Relaxed structures from a DFT study of interstitial C at the coincidence interface of RuAl(110) with Si-terminated 3C-SiC(111)

They can include metastable forms and reference structures, such as a clean host or a free molecule. Learned potentials proposed many of the starting structures, and made any amorphous part.

A slab (Al78C81Ru78Si80, net moment 20.9 μB), relaxed in r2SCAN with the first 66 atoms held:
317
Lattice="-8.9482 8.4365 0 -5.9655 -12.6547 0 0 0 33.66" pbc="T T F"
Si -3.815 -3.89 14.043
Si -0.074 -0.059 14.044
Si -10.504 2.497 14.022
Si -5.266 -9.76 14.102
Si -7.515 -7.658 14.121
Si -4.512 -6.818 14.068
Si -9.772 -5.571 14.098
Si -6.78 -4.674 14.054
Si -11.979 -3.455 14.092
Si -9.026 -2.583 14.074
Si -6.049 -1.75 14.074
Si -3.044 -0.958 14.117
Si -11.249 -0.465 14.066
Si -8.294 0.38 14.081
Si -5.274 1.254 14.079
Si -2.323 2.077 14.072
Si -7.533 3.328 14.097
Si -4.564 4.195 14.066
Si -9.776 5.386 14.07
Si -6.815 6.277 14.053
C -4.012 -8.504 14.644
C -8.513 -4.281 14.636
C -10.742 -2.168 14.622
C -6.299 4.602 14.642
C -7.003 -9.369 14.675
C -9.242 -7.257 14.709
C -3.278 -5.556 14.661
C -11.516 -5.171 14.701
C -5.529 -3.414 14.696
C -2.553 -2.675 14.686
C -7.768 -1.312 14.749
C -4.812 -0.457 14.726
C -10.011 0.809 14.672
C -7.011 1.589 14.706
C -4.04 2.533 14.726
C -9.258 3.713 14.658
C -8.579 6.693 14.696
C -6.235 -6.356 14.803
C -13.73 -3.068 14.751
C -1.851 0.372 14.762
Ru -6.372 -0.106 16.366
Ru -6.388 -4.475 16.504
Ru -9.369 -4.341 16.546
Ru -3.488 -0.151 16.487
Ru -0.463 -0.214 16.475
Ru -9.481 -8.559 16.567
Ru -6.478 -8.618 16.611
Ru -12.351 -4.352 16.628
Ru -3.326 -4.41 16.563
Ru -9.439 -0.077 16.608
Al -11.008 1.851 16.601
Al -7.975 -6.51 16.725
Al -10.937 -6.439 16.668
Al -4.968 -2.362 16.663
Al -13.923 -2.303 16.742
Al -2.024 -2.256 16.685
Al -10.909 -2.214 16.676
Al -7.884 -2.237 16.699
Ru -12.575 -0.149 16.739
Al -7.847 1.945 16.654
Al -4.851 2.02 16.721
Ru -6.439 4.141 16.685
Al -7.944 6.161 16.658
Al -7.885 -10.7 16.758
Al -4.991 -6.472 16.762
Ru -9.382 3.953 16.754
Si -5.339 -9.698 6.505
Si -7.563 -7.614 6.515
Si -4.584 -6.766 6.507
Si -9.772 -5.516 6.517
Si -6.808 -4.664 6.516
Si -3.834 -3.817 6.505
Si -9.021 -2.558 6.513
Si -6.063 -1.708 6.511
Si -3.092 -0.867 6.513
Si -11.297 -0.417 6.505
Si -0.132 -0.043 6.511
Si -8.303 0.4 6.507
Si -5.321 1.244 6.513
Si -2.346 2.087 6.515
Si -10.546 2.509 6.501
Si -7.563 3.347 6.508
Si -4.578 4.192 6.517
Si -9.808 5.454 6.508
Si -6.838 6.282 6.512
Si -12.038 -3.395 6.847
C -7.061 -9.309 7.135
C -4.078 -8.465 7.125
C -9.296 -7.202 7.139
C -6.314 -6.358 7.133
C -3.33 -5.513 7.117
C -11.532 -5.099 7.099
C -8.546 -4.248 7.138
C -5.564 -3.402 7.128
C -13.78 -2.98 7.09
C -2.586 -2.559 7.127
C -10.779 -2.133 7.092
C -7.798 -1.292 7.132
C -4.819 -0.448 7.133
C -1.842 0.394 7.137
C -10.039 0.814 7.122
C -7.056 1.657 7.125
C -4.073 2.503 7.138
C -9.296 3.764 7.121
C -6.313 4.609 7.13
C -8.556 6.716 7.133
Si -7.054 -9.308 9.035
Si -4.073 -8.467 9.031
Si -9.287 -7.206 9.04
Si -6.307 -6.364 9.034
Si -3.326 -5.519 9.017
Si -8.535 -4.254 9.042
Si -5.557 -3.408 9.027
Si -2.584 -2.567 9.027
Si -7.787 -1.298 9.031
Si -4.814 -0.453 9.033
Si -1.84 0.385 9.036
Si -10.036 0.813 9.023
Si -7.051 1.653 9.026
Si -4.067 2.498 9.039
Si -9.293 3.756 9.022
Si -6.313 4.6 9.03
Si -8.556 6.705 9.037
Si -11.528 -5.102 9.063
Si -13.775 -2.983 9.057
Si -10.773 -2.138 9.061
C -6.554 -11.006 9.648
C -11.027 -6.79 9.648
C -5.057 -5.104 9.64
C -13.269 -4.681 9.646
C -2.077 -4.261 9.637
C -12.514 -1.73 9.645
C -9.525 -0.883 9.638
C -11.771 1.224 9.636
C -8.784 2.065 9.641
C -5.802 2.912 9.648
C -8.045 5.014 9.648
C -8.781 -8.896 9.663
C -5.802 -8.059 9.658
C -8.041 -5.947 9.661
C -10.275 -3.838 9.659
C -7.288 -2.992 9.652
C -4.313 -2.146 9.653
C -1.337 -1.307 9.658
C -6.544 -0.036 9.656
C -3.565 0.803 9.663
Si -5.049 -5.112 11.534
Si -2.075 -4.268 11.533
Si -9.524 -0.886 11.546
Si -11.764 1.212 11.536
Si -8.777 2.058 11.541
Si -5.798 2.916 11.547
Si -6.544 -11.003 11.555
Si -8.778 -8.89 11.566
Si -5.791 -8.066 11.566
Si -11.028 -6.793 11.555
Si -8.032 -5.955 11.563
Si -13.264 -4.684 11.552
Si -10.27 -3.843 11.575
Si -7.284 -2.996 11.551
Si -4.31 -2.155 11.552
Si -12.502 -1.735 11.56
Si -1.335 -1.32 11.558
Si -6.543 -0.034 11.558
Si -3.561 0.801 11.564
Si -8.044 5.002 11.55
C -3.81 -3.849 12.146
C -11.251 -0.473 12.144
C -10.515 2.471 12.134
C -5.283 -9.769 12.176
C -7.514 -7.635 12.196
C -4.548 -6.798 12.164
C -9.774 -5.544 12.182
C -6.777 -4.695 12.16
C -12.014 -3.436 12.172
C -9.008 -2.576 12.165
C -6.039 -1.73 12.176
C -3.068 -0.897 12.2
C -0.092 -0.046 12.161
C -8.276 0.367 12.166
C -5.286 1.23 12.178
C -2.311 2.06 12.175
C -7.527 3.307 12.17
C -4.55 4.178 12.154
C -9.775 5.424 12.16
C -6.808 6.278 12.154
Ru -6.446 -10.723 18.744
Al -7.96 -8.584 18.7
Ru -12.399 -6.478 18.74
Ru -3.458 -6.505 18.744
Ru -9.442 -6.444 18.726
Al -13.893 -4.377 18.742
Al -7.915 -4.359 18.679
Al -4.936 -4.379 18.68
Ru -9.408 -2.26 18.699
Ru -6.424 -2.258 18.673
Ru -12.408 -2.237 18.73
Ru -3.475 -2.24 18.698
Al -10.872 -0.156 18.743
Al -4.966 -0.154 18.693
Al -1.941 -0.173 18.724
Al -7.915 -0.147 18.701
Ru -3.44 1.928 18.742
Ru -9.437 1.998 18.672
Ru -6.421 1.953 18.698
Al -4.904 4.068 18.748
Ru -9.422 6.145 18.676
Al -5.017 -8.595 18.823
Ru -6.463 -6.476 18.766
Al -10.94 -4.346 18.759
Al -10.987 4.077 18.792
Al -7.886 4.071 18.831
Ru -9.414 -8.59 20.835
Al -10.914 -6.475 20.846
Ru -9.419 -4.358 20.835
Ru -6.442 -4.36 20.814
Ru -3.483 -4.372 20.843
Al -13.897 -2.26 20.85
Al -10.901 -2.252 20.841
Al -7.931 -2.254 20.829
Al -4.959 -2.256 20.828
Al -1.967 -2.268 20.819
Ru -6.446 -0.15 20.814
Ru -3.459 -0.161 20.82
Ru -0.467 -0.168 20.83
Ru -9.411 -0.14 20.824
Al -10.902 1.96 20.846
Al -7.941 1.962 20.826
Al -4.949 1.951 20.843
Ru -9.431 4.065 20.849
Al -7.93 6.165 20.832
Al -7.929 -10.717 20.852
Ru -6.477 -8.594 20.855
Al -7.954 -6.467 20.85
Al -4.952 -6.486 20.859
Ru -12.407 -4.371 20.854
Ru -12.396 -0.147 20.856
Ru -6.421 4.058 20.861
Al -4.975 -8.587 22.922
Al -13.899 -4.373 22.949
Al -7.938 -4.362 22.944
Al -4.963 -4.372 22.944
Ru -3.455 -2.27 22.942
Al -4.932 -0.154 22.908
Al -1.967 -0.16 22.924
Al -10.911 4.06 22.949
Ru -9.422 6.171 22.947
Ru -6.444 -10.705 22.956
Al -7.945 -8.586 22.953
Ru -12.407 -6.478 22.956
Ru -9.43 -6.473 22.96
Ru -6.454 -6.473 22.953
Ru -3.453 -6.482 22.969
Al -10.909 -4.364 22.958
Ru -12.4 -2.257 22.964
Ru -9.423 -2.258 22.978
Ru -6.446 -2.254 22.958
Al -10.887 -0.149 22.954
Al -7.948 -0.149 22.95
Ru -9.417 1.961 22.981
Ru -6.446 1.954 22.96
Ru -3.456 1.957 22.95
Al -7.93 4.065 22.955
Al -4.942 4.068 22.955
Al -7.935 -10.697 25.048
Ru -9.418 -8.576 25.042
Ru -6.457 -8.587 25.034
Ru -12.41 -4.367 25.049
Ru -6.453 -4.354 25.033
Ru -3.449 -4.384 25.029
Al -13.919 -2.272 25.05
Al -1.966 -2.277 25.048
Ru -12.455 -0.151 25.002
Ru -6.391 -0.152 24.999
Ru -3.444 -0.157 25.022
Ru -0.488 -0.165 25.03
Al -4.929 1.967 25.046
Al -10.92 -6.471 25.066
Al -7.937 -6.464 25.059
Al -4.978 -6.467 25.057
Ru -9.428 -4.348 25.081
Al -4.927 -2.274 25.051
Al -10.923 -2.245 25.101
Al -7.93 -2.239 25.095
Ru -9.423 -0.153 25.08
Al -10.913 1.936 25.098
Al -7.921 1.94 25.1
Ru -9.416 4.045 25.081
Ru -6.438 4.065 25.051
Al -7.93 6.169 25.06
Ru -6.46 -10.711 27.145
Al -7.929 -8.569 27.134
Al -5.031 -8.576 27.127
Al -13.946 -4.421 27.122
Al -4.949 -4.37 27.111
Al -10.926 -4.34 27.14
Al -7.934 -4.315 27.134
Ru -3.43 -2.29 27.149
Al -4.867 -0.164 27.12
Al -1.971 -0.169 27.125
Al -7.552 -0.139 27.149
Ru -3.44 1.973 27.146
Al -10.915 4.013 27.128
Al -7.922 4.035 27.139
Al -4.906 4.118 27.131
Ru -12.41 -6.48 27.158
Ru -9.415 -6.443 27.16
Ru -6.471 -6.447 27.157
Ru -3.527 -6.445 27.155
Ru -12.504 -2.318 27.159
Ru -6.371 -2.296 27.157
Al -11.294 -0.168 27.152
Ru -6.345 2.011 27.158
Ru -9.436 6.14 27.152
Ru -9.423 -2.001 27.262
Ru -9.422 1.697 27.259
C -9.423 -0.152 27.77
